Relaxed structures: Cmc21 Si2N2O(110) on I4/mmm SrO2(001)

1 cell of Si2N2O(110) on 2 of SrO2(001), with [1-10] along [110]; the film is strained by +3.0% and −4.3% in the plane and +1.0% along its normal. The learned potential PET-MAD placed the film on the substrate, for up to three pairs of terminations. DFT then relaxed up to 6 Å on each side of the interface, with the rest of the substrate held and the rest of the film rigid, and the same atoms of each slab alone.

The interface (16 N, 32 O, 16 Si and 12 Sr atoms), relaxed in r2SCAN+rVV10:
76
Lattice="3.5317 3.5317 0 -3.5317 3.5317 0 0 0 50.4" pbc="T T F"
O -0.004 3.525 6.693
O -0.004 7.056 6.693
Sr -1.77 5.291 7.492
Sr 1.762 5.291 7.492
O -0.003 3.525 8.201
O -0.003 7.057 8.201
O 1.756 1.771 10.045
O 1.756 5.303 10.045
Sr -0.005 3.532 10.796
Sr 3.527 3.532 10.796
O -1.766 1.766 11.536
O 1.766 1.766 11.536
O 0 0 13.359
O 0 3.532 13.359
Sr -1.766 1.766 14.108
Sr 1.766 1.766 14.108
O 0 0 14.857
O 0 3.532 14.857
O -1.766 1.766 16.679
O 1.766 1.766 16.679
Sr 0 0 17.428
Sr 0 3.532 17.428
O -1.766 1.766 18.177
O 1.766 1.766 18.177
O 0 0 19.999
O 0 3.532 19.999
Sr -1.761 5.296 20.673
Sr -1.763 1.767 20.792
O -0.006 0.013 21.495
O 0.009 3.522 21.485
O 1.662 5.353 23.209
O 1.594 1.788 23.737
Sr -0.048 3.576 24.035
Sr -0.029 7.025 24.227
O -1.716 1.78 24.689
O -1.424 5.179 25.151
N 0.365 3.26 26.519
Si 1.279 1.919 26.664
O 0.483 0.509 26.887
N -0.888 5.519 27.662
Si 0.205 4.178 27.899
Si 3.082 3.565 28.186
N 1.785 4.672 28.454
O -0.36 3.353 29.193
Si -1.6 2.412 29.612
N -3.067 3.369 29.635
N -1.185 1.708 31.135
Si -0.216 0.267 31.176
O 2.437 2.559 31.721
N -2.452 3.95 32.298
Si -1.403 2.606 32.595
Si 1.5 1.972 32.899
N 0.154 3.022 33.192
O 1.542 5.205 33.778
Si 0.309 4.316 34.316
N -1.14 5.275 34.366
N 0.774 3.662 35.846
Si 1.74 2.218 35.894
O 0.86 0.982 36.437
N -0.497 5.905 37.015
Si 0.552 4.561 37.312
Si -0.077 0.395 37.615
N -1.423 1.445 37.909
O -0.035 3.628 38.495
Si -1.271 2.74 39.032
N -2.718 3.699 39.077
Si 0.109 0.587 40.597
N -0.832 2.06 40.562
O 2.684 2.891 41.03
N -2.146 4.259 41.752
Si -1.043 2.956 42.021
Si 1.869 2.306 42.334
N 0.524 3.39 42.573
O -1.491 1.956 43.255
Si 0.578 4.869 43.335
N -0.731 5.711 43.705

The strained slab of Cmc21 Si2N2O(110) alone (16 N, 8 O and 16 Si atoms), relaxed in r2SCAN+rVV10:
40
Lattice="3.5317 3.5317 0 -3.5317 3.5317 0 0 0 30.24" pbc="T T F"
N 0.329 3.257 6.51
Si 1.173 1.95 6.877
O -2.975 4.021 6.971
N -0.875 5.539 7.631
Si 0.203 4.19 7.878
Si 3.082 3.571 8.199
N 1.783 4.676 8.462
O -0.388 3.386 9.188
Si -1.609 2.421 9.621
N -3.088 3.358 9.658
N -1.191 1.717 11.145
Si -0.231 0.27 11.193
O 2.423 2.562 11.735
N -2.466 3.953 12.313
Si -1.417 2.609 12.61
Si 1.486 1.975 12.913
N 0.141 3.026 13.207
O 1.528 5.208 13.793
Si 0.295 4.319 14.331
N -1.154 5.278 14.381
Si 1.727 2.222 15.908
N 0.76 3.666 15.861
O 0.846 0.985 16.452
N -0.511 5.908 17.03
Si 0.538 4.564 17.327
Si -0.091 0.398 17.63
N -1.436 1.449 17.924
O -0.049 3.631 18.51
Si -1.285 2.743 19.046
N -2.731 3.702 19.092
Si 0.095 0.59 20.612
N -0.846 2.064 20.577
O 2.67 2.895 21.044
N -2.16 4.262 21.767
Si -1.057 2.96 22.036
Si 1.855 2.31 22.349
N 0.51 3.394 22.587
O -1.505 1.959 23.27
Si 0.564 4.872 23.35
N -0.745 5.715 23.72
